Relaxed structures from a DFT study of Ti(HCl)(NH2)Cp adsorbed on N/Ti-terminated TiN(100)

They can include metastable forms and reference structures, such as a clean host or a free molecule. Learned potentials proposed many of the starting structures, and made any amorphous part.

A slab (C5ClH8N49Ti49, net moment 0.3 μB), relaxed in rev-vdW-DF2 with the first 48 atoms held:
112
Lattice="10.7848 0 0 -4.148 9.9552 0 0 0 27.5" pbc="T T F"
N 0.01 0 6
Ti 2.084 0.415 6
N 4.158 0.83 6
Ti 6.232 1.244 6
N 8.306 1.659 6
Ti -0.405 2.074 6
N 1.669 2.489 6
Ti 3.743 2.904 6
N 5.817 3.318 6
Ti 7.891 3.733 6
N -0.82 4.148 6
Ti 1.254 4.563 6
N 3.328 4.978 6
Ti 5.402 5.392 6
N 7.476 5.807 6
Ti -1.234 6.222 6
N 0.84 6.637 6
Ti 2.914 7.052 6
N 4.988 7.466 6
Ti 7.062 7.881 6
N -1.649 8.296 6
Ti 0.425 8.711 6
N 2.499 9.126 6
Ti 4.573 9.54 6
Ti 0.01 0 8.115
N 2.084 0.415 8.115
Ti 4.158 0.83 8.115
N 6.232 1.244 8.115
Ti 8.306 1.659 8.115
N -0.405 2.074 8.115
Ti 1.669 2.489 8.115
N 3.743 2.904 8.115
Ti 5.817 3.318 8.115
N 7.891 3.733 8.115
Ti -0.82 4.148 8.115
N 1.254 4.563 8.115
Ti 3.328 4.978 8.115
N 5.402 5.392 8.115
Ti 7.476 5.807 8.115
N -1.234 6.222 8.115
Ti 0.84 6.637 8.115
N 2.914 7.052 8.115
Ti 4.988 7.466 8.115
N 7.062 7.881 8.115
Ti -1.649 8.296 8.115
N 0.425 8.711 8.115
Ti 2.499 9.126 8.115
N 4.573 9.54 8.115
N 0.006 0.002 10.233
Ti 2.082 0.449 10.224
N 4.156 0.836 10.237
Ti 6.219 1.249 10.212
N 8.309 1.658 10.235
Ti -0.382 2.093 10.229
Ti 3.718 2.916 10.231
N 5.812 3.317 10.235
Ti 7.894 3.734 10.215
Ti 5.38 5.386 10.22
N 7.475 5.808 10.227
Ti -1.218 6.207 10.204
Ti 2.907 7.033 10.227
N 4.986 7.47 10.232
Ti 7.062 7.878 10.195
N -1.652 8.299 10.229
Ti 0.425 8.714 10.217
N 2.5 9.125 10.234
Ti 4.568 9.541 10.202
N 1.671 2.49 10.254
N -0.81 4.149 10.258
N 3.325 4.977 10.261
N 0.841 6.629 10.256
Ti 1.274 4.544 10.372
Ti 4.177 0.733 12.216
Ti 8.312 1.634 12.223
Ti 5.918 3.333 12.211
Ti 7.469 5.836 12.206
Ti 5.004 7.492 12.22
Ti -1.678 8.29 12.207
Ti 2.521 9.126 12.225
Ti 6.63 9.928 12.216
N 2.084 0.382 12.35
Ti -0.892 4.155 12.282
Ti 3.358 5.11 12.345
N 5.431 5.402 12.336
N -1.261 6.239 12.337
Ti 0.807 6.703 12.269
N 6.229 1.246 12.383
N -0.439 2.047 12.384
Ti 1.566 2.429 12.386
N 7.889 3.739 12.394
N 2.923 7.087 12.38
N 7.057 7.885 12.374
N 0.418 8.707 12.4
N 4.569 9.543 12.379
N 3.765 2.874 12.481
N 1.249 4.577 12.457
H 3.827 2.969 13.511
N 1.57 2.444 14.539
Ti 1.254 4.495 14.481
H -1.847 4.785 14.654
H -0.402 7.098 14.691
H 0.808 1.861 14.896
Cl 3.569 4.953 14.885
H 2.414 2.15 15.044
C -0.926 4.966 15.208
C -0.178 6.192 15.25
C -0.367 4.097 16.184
C 0.829 6.052 16.236
H -0.708 3.086 16.397
H 1.586 6.794 16.48
C 0.715 4.759 16.812
H 1.376 4.335 17.565

A slab (C5ClH8N49Ti49), relaxed in rev-vdW-DF2 with the first 48 atoms held:
112
Lattice="10.7848 0 0 -4.148 9.9552 0 0 0 27.5" pbc="T T F"
N 0.01 0 6
Ti 2.084 0.415 6
N 4.158 0.83 6
Ti 6.232 1.244 6
N 8.306 1.659 6
Ti -0.405 2.074 6
N 1.669 2.489 6
Ti 3.743 2.904 6
N 5.817 3.318 6
Ti 7.891 3.733 6
N -0.82 4.148 6
Ti 1.254 4.563 6
N 3.328 4.978 6
Ti 5.402 5.392 6
N 7.476 5.807 6
Ti -1.234 6.222 6
N 0.84 6.637 6
Ti 2.914 7.052 6
N 4.988 7.466 6
Ti 7.062 7.881 6
N -1.649 8.296 6
Ti 0.425 8.711 6
N 2.499 9.126 6
Ti 4.573 9.54 6
Ti 0.01 0 8.115
N 2.084 0.415 8.115
Ti 4.158 0.83 8.115
N 6.232 1.244 8.115
Ti 8.306 1.659 8.115
N -0.405 2.074 8.115
Ti 1.669 2.489 8.115
N 3.743 2.904 8.115
Ti 5.817 3.318 8.115
N 7.891 3.733 8.115
Ti -0.82 4.148 8.115
N 1.254 4.563 8.115
Ti 3.328 4.978 8.115
N 5.402 5.392 8.115
Ti 7.476 5.807 8.115
N -1.234 6.222 8.115
Ti 0.84 6.637 8.115
N 2.914 7.052 8.115
Ti 4.988 7.466 8.115
N 7.062 7.881 8.115
Ti -1.649 8.296 8.115
N 0.425 8.711 8.115
Ti 2.499 9.126 8.115
N 4.573 9.54 8.115
Ti 2.104 0.427 10.226
Ti 6.215 1.261 10.179
N 8.296 1.658 10.232
Ti -0.413 2.07 10.216
Ti 7.878 3.723 10.219
N -0.814 4.149 10.237
Ti 1.292 4.552 10.223
N 3.33 4.978 10.245
Ti 5.382 5.363 10.231
N 7.475 5.808 10.234
Ti -1.227 6.218 10.2
N 0.841 6.633 10.236
Ti 2.915 7.031 10.227
N 4.99 7.464 10.236
Ti 7.061 7.882 10.198
N -1.652 8.293 10.233
Ti 0.426 8.729 10.222
N 2.498 9.126 10.236
Ti 4.558 9.553 10.21
N -4.137 9.952 10.235
N 4.163 0.837 10.261
N 1.675 2.488 10.254
Ti 3.753 2.905 10.324
N 5.81 3.312 10.268
Ti 8.381 1.658 12.221
Ti -0.821 4.165 12.221
Ti 7.497 5.831 12.216
Ti 0.82 6.631 12.219
Ti 5.009 7.465 12.219
Ti -1.667 8.269 12.218
Ti 2.526 9.058 12.217
Ti -4.129 9.937 12.224
Ti 4.072 0.732 12.329
Ti 1.603 2.479 12.288
Ti 5.866 3.424 12.331
N 2.061 0.38 12.378
N -0.413 2.07 12.389
N 3.737 2.894 12.371
N 7.909 3.74 12.364
N 1.227 4.577 12.364
Ti 3.301 5.032 12.375
N 5.423 5.422 12.381
N -1.236 6.22 12.376
N 2.909 7.077 12.373
N 7.062 7.878 12.373
N 0.424 8.689 12.369
N 4.572 9.539 12.379
N 6.256 1.228 12.665
C 6.118 1.354 14.162
Ti 3.663 2.888 14.347
H 6.996 0.833 14.65
H 6.835 3.491 14.597
N 3.406 4.921 14.57
C 4.764 0.838 14.704
C 5.975 2.812 14.657
H 0.388 9.723 14.675
H 4.179 5.5 14.912
H 2.551 5.246 15.032
Cl 1.482 2.363 15.335
C 5.285 2.727 15.939
C 4.555 1.539 15.961
H 1.519 2.258 16.745
H 5.316 3.479 16.726
H 3.915 1.195 16.774

A slab (C5ClH8N49Ti49, net moment 2 μB), relaxed in rev-vdW-DF2 with the first 48 atoms held:
112
Lattice="10.7848 0 0 -4.148 9.9552 0 0 0 27.5" pbc="T T F"
N 0.01 0 6
Ti 2.084 0.415 6
N 4.158 0.83 6
Ti 6.232 1.244 6
N 8.306 1.659 6
Ti -0.405 2.074 6
N 1.669 2.489 6
Ti 3.743 2.904 6
N 5.817 3.318 6
Ti 7.891 3.733 6
N -0.82 4.148 6
Ti 1.254 4.563 6
N 3.328 4.978 6
Ti 5.402 5.392 6
N 7.476 5.807 6
Ti -1.234 6.222 6
N 0.84 6.637 6
Ti 2.914 7.052 6
N 4.988 7.466 6
Ti 7.062 7.881 6
N -1.649 8.296 6
Ti 0.425 8.711 6
N 2.499 9.126 6
Ti 4.573 9.54 6
Ti 0.01 0 8.115
N 2.084 0.415 8.115
Ti 4.158 0.83 8.115
N 6.232 1.244 8.115
Ti 8.306 1.659 8.115
N -0.405 2.074 8.115
Ti 1.669 2.489 8.115
N 3.743 2.904 8.115
Ti 5.817 3.318 8.115
N 7.891 3.733 8.115
Ti -0.82 4.148 8.115
N 1.254 4.563 8.115
Ti 3.328 4.978 8.115
N 5.402 5.392 8.115
Ti 7.476 5.807 8.115
N -1.234 6.222 8.115
Ti 0.84 6.637 8.115
N 2.914 7.052 8.115
Ti 4.988 7.466 8.115
N 7.062 7.881 8.115
Ti -1.649 8.296 8.115
N 0.425 8.711 8.115
Ti 2.499 9.126 8.115
N 4.573 9.54 8.115
Ti 2.084 0.415 10.223
N 4.157 0.83 10.242
Ti 6.232 1.237 10.229
N 8.306 1.658 10.245
Ti -0.403 2.073 10.222
N 1.67 2.491 10.245
Ti 3.743 2.903 10.219
N 5.818 3.316 10.243
Ti 7.892 3.733 10.223
N -0.818 4.149 10.245
Ti 1.255 4.569 10.229
N 3.329 4.979 10.247
Ti 5.403 5.393 10.22
N 7.479 5.808 10.243
Ti -1.228 6.224 10.229
N 0.84 6.637 10.241
Ti 2.908 7.056 10.225
N 4.987 7.465 10.248
Ti 7.061 7.881 10.219
N -1.649 8.297 10.242
Ti 0.43 8.708 10.217
N 2.498 9.126 10.241
Ti 4.566 9.537 10.229
N -4.14 9.954 10.245
Ti 4.157 0.829 12.236
Ti 8.306 1.655 12.239
Ti 1.671 2.489 12.24
Ti 5.818 3.319 12.238
Ti -0.816 4.15 12.239
Ti 3.334 4.973 12.239
Ti 7.476 5.807 12.238
Ti 4.994 7.463 12.24
Ti -1.649 8.297 12.236
Ti -4.137 9.953 12.24
Ti 0.84 6.652 12.261
N 2.925 7.044 12.349
N 0.41 8.72 12.328
Ti 2.484 9.12 12.263
N 2.082 0.416 12.389
N 6.23 1.247 12.389
N -0.405 2.074 12.39
N 3.744 2.904 12.389
N 7.893 3.732 12.39
N 1.257 4.563 12.399
N 5.408 5.388 12.391
N -1.237 6.223 12.39
N 7.062 7.88 12.389
N 4.575 9.538 12.399
H 1.648 6.299 14.687
H 3.146 8.592 14.666
C 2.09 8.508 14.938
C 1.304 7.302 14.954
C 0.031 7.618 15.519
C 1.294 9.556 15.495
H 5.745 0.639 15.604
H -0.796 6.923 15.65
H 4.091 6.381 15.81
C 0.024 9.007 15.824
H -0.801 9.55 16.282
Cl 3.854 6.532 17.106
Ti 1.663 7.954 17.148
N 1.445 8.109 19.07
H 0.935 7.462 19.675
H 1.829 8.845 19.667

A slab (C5ClH8N49Ti49, net moment 2 μB), relaxed in rev-vdW-DF2 with the first 48 atoms held:
112
Lattice="10.7848 0 0 -4.148 9.9552 0 0 0 27.5" pbc="T T F"
N 0.01 0 6
Ti 2.084 0.415 6
N 4.158 0.83 6
Ti 6.232 1.244 6
N 8.306 1.659 6
Ti -0.405 2.074 6
N 1.669 2.489 6
Ti 3.743 2.904 6
N 5.817 3.318 6
Ti 7.891 3.733 6
N -0.82 4.148 6
Ti 1.254 4.563 6
N 3.328 4.978 6
Ti 5.402 5.392 6
N 7.476 5.807 6
Ti -1.234 6.222 6
N 0.84 6.637 6
Ti 2.914 7.052 6
N 4.988 7.466 6
Ti 7.062 7.881 6
N -1.649 8.296 6
Ti 0.425 8.711 6
N 2.499 9.126 6
Ti 4.573 9.54 6
Ti 0.01 0 8.115
N 2.084 0.415 8.115
Ti 4.158 0.83 8.115
N 6.232 1.244 8.115
Ti 8.306 1.659 8.115
N -0.405 2.074 8.115
Ti 1.669 2.489 8.115
N 3.743 2.904 8.115
Ti 5.817 3.318 8.115
N 7.891 3.733 8.115
Ti -0.82 4.148 8.115
N 1.254 4.563 8.115
Ti 3.328 4.978 8.115
N 5.402 5.392 8.115
Ti 7.476 5.807 8.115
N -1.234 6.222 8.115
Ti 0.84 6.637 8.115
N 2.914 7.052 8.115
Ti 4.988 7.466 8.115
N 7.062 7.881 8.115
Ti -1.649 8.296 8.115
N 0.425 8.711 8.115
Ti 2.499 9.126 8.115
N 4.573 9.54 8.115
N 0.011 0.002 10.245
Ti 2.084 0.414 10.22
N 4.158 0.828 10.243
Ti 6.232 1.244 10.223
N 8.307 1.659 10.245
Ti -0.405 2.081 10.229
N 1.669 2.49 10.246
Ti 3.743 2.904 10.22
N 5.819 3.319 10.243
Ti 7.897 3.736 10.229
N -0.82 4.148 10.241
Ti 1.248 4.566 10.226
N 3.327 4.977 10.246
Ti 5.403 5.393 10.22
N 7.476 5.808 10.241
Ti -1.23 6.219 10.215
N 0.839 6.637 10.241
Ti 2.908 7.049 10.229
N 4.986 7.465 10.245
Ti 7.061 7.881 10.223
N -1.65 8.296 10.241
Ti 0.425 8.704 10.229
N 2.499 9.125 10.245
Ti 4.574 9.539 10.222
Ti 0.012 0 12.24
Ti 4.158 0.83 12.238
Ti 8.309 1.661 12.239
Ti 1.673 2.485 12.238
Ti 5.817 3.318 12.238
Ti 3.333 4.975 12.238
Ti 7.478 5.809 12.236
Ti 4.988 7.464 12.24
Ti -1.65 8.294 12.236
Ti 2.498 9.122 12.239
Ti -0.82 4.163 12.261
N -1.247 6.23 12.323
Ti 0.826 6.632 12.26
N 2.085 0.415 12.39
N 6.233 1.243 12.39
N -0.402 2.073 12.399
N 3.748 2.901 12.39
N 7.888 3.734 12.389
N 1.265 4.556 12.356
N 5.402 5.391 12.39
N 2.915 7.05 12.399
N 7.06 7.882 12.39
N 0.423 8.713 12.389
N 4.572 9.541 12.39
H -0.054 3.794 14.771
H 1.438 6.087 14.782
C -0.418 4.803 14.979
C 0.367 6.01 14.984
C -1.739 5.138 15.41
C -0.477 7.078 15.419
H 8.21 4.447 15.493
H -0.184 8.121 15.511
C -1.773 6.54 15.653
H -2.637 7.101 16.007
H 2.26 3.923 16.228
Ti -0.28 5.558 17.174
Cl 1.9 4.159 17.474
N -0.698 5.804 19.054
H -1.266 5.183 19.635
H -0.383 6.573 19.649

A slab (C5ClH8N49Ti49, net moment 2 μB), relaxed in rev-vdW-DF2 with the first 48 atoms held:
112
Lattice="10.7848 0 0 -4.148 9.9552 0 0 0 27.5" pbc="T T F"
N 0.01 0 6
Ti 2.084 0.415 6
N 4.158 0.83 6
Ti 6.232 1.244 6
N 8.306 1.659 6
Ti -0.405 2.074 6
N 1.669 2.489 6
Ti 3.743 2.904 6
N 5.817 3.318 6
Ti 7.891 3.733 6
N -0.82 4.148 6
Ti 1.254 4.563 6
N 3.328 4.978 6
Ti 5.402 5.392 6
N 7.476 5.807 6
Ti -1.234 6.222 6
N 0.84 6.637 6
Ti 2.914 7.052 6
N 4.988 7.466 6
Ti 7.062 7.881 6
N -1.649 8.296 6
Ti 0.425 8.711 6
N 2.499 9.126 6
Ti 4.573 9.54 6
Ti 0.01 0 8.115
N 2.084 0.415 8.115
Ti 4.158 0.83 8.115
N 6.232 1.244 8.115
Ti 8.306 1.659 8.115
N -0.405 2.074 8.115
Ti 1.669 2.489 8.115
N 3.743 2.904 8.115
Ti 5.817 3.318 8.115
N 7.891 3.733 8.115
Ti -0.82 4.148 8.115
N 1.254 4.563 8.115
Ti 3.328 4.978 8.115
N 5.402 5.392 8.115
Ti 7.476 5.807 8.115
N -1.234 6.222 8.115
Ti 0.84 6.637 8.115
N 2.914 7.052 8.115
Ti 4.988 7.466 8.115
N 7.062 7.881 8.115
Ti -1.649 8.296 8.115
N 0.425 8.711 8.115
Ti 2.499 9.126 8.115
N 4.573 9.54 8.115
N 0.01 0.002 10.243
Ti 2.084 0.415 10.219
N 4.157 0.828 10.245
Ti 6.23 1.245 10.222
N 8.306 1.66 10.245
Ti -0.405 2.081 10.229
N 1.67 2.489 10.242
Ti 3.744 2.903 10.223
N 5.819 3.32 10.245
Ti 7.898 3.736 10.229
N -0.819 4.148 10.241
Ti 1.25 4.566 10.217
N 3.329 4.977 10.242
Ti 5.402 5.392 10.219
N 7.477 5.808 10.247
Ti -1.228 6.218 10.226
N 0.84 6.636 10.241
Ti 2.907 7.049 10.229
N 4.985 7.466 10.243
Ti 7.061 7.881 10.22
N -1.65 8.295 10.247
Ti 0.424 8.704 10.229
N 2.498 9.125 10.245
Ti 4.572 9.541 10.223
Ti 0.01 -0.001 12.238
Ti 4.156 0.83 12.24
Ti 8.307 1.663 12.239
Ti 1.671 2.49 12.236
Ti 5.816 3.32 12.24
Ti 3.328 4.976 12.236
Ti 7.471 5.81 12.239
Ti 4.988 7.467 12.238
Ti -1.654 8.3 12.239
Ti 2.496 9.123 12.239
Ti -0.805 4.153 12.262
N 1.269 4.553 12.327
Ti 0.84 6.622 12.262
N 2.083 0.415 12.389
N 6.232 1.244 12.39
N -0.403 2.072 12.389
N 3.745 2.902 12.39
N 7.89 3.735 12.399
N 5.402 5.393 12.389
N -1.245 6.229 12.351
N 2.916 7.051 12.389
N 7.056 7.885 12.391
N 0.422 8.711 12.399
N 4.571 9.541 12.39
H -1.448 4.702 14.699
H 0.057 6.99 14.703
C -0.387 4.781 14.952
C 0.404 5.984 14.954
C 0.42 3.727 15.479
C 1.691 5.66 15.482
H 0.116 2.688 15.589
H 2.523 6.35 15.596
C 1.701 4.268 15.777
H -2.339 6.928 15.912
H 2.536 3.718 16.208
Ti 0.105 5.313 17.155
Cl -2.074 6.751 17.197
N 0.373 5.128 19.068
H -0.002 4.388 19.664
H 0.907 5.761 19.669
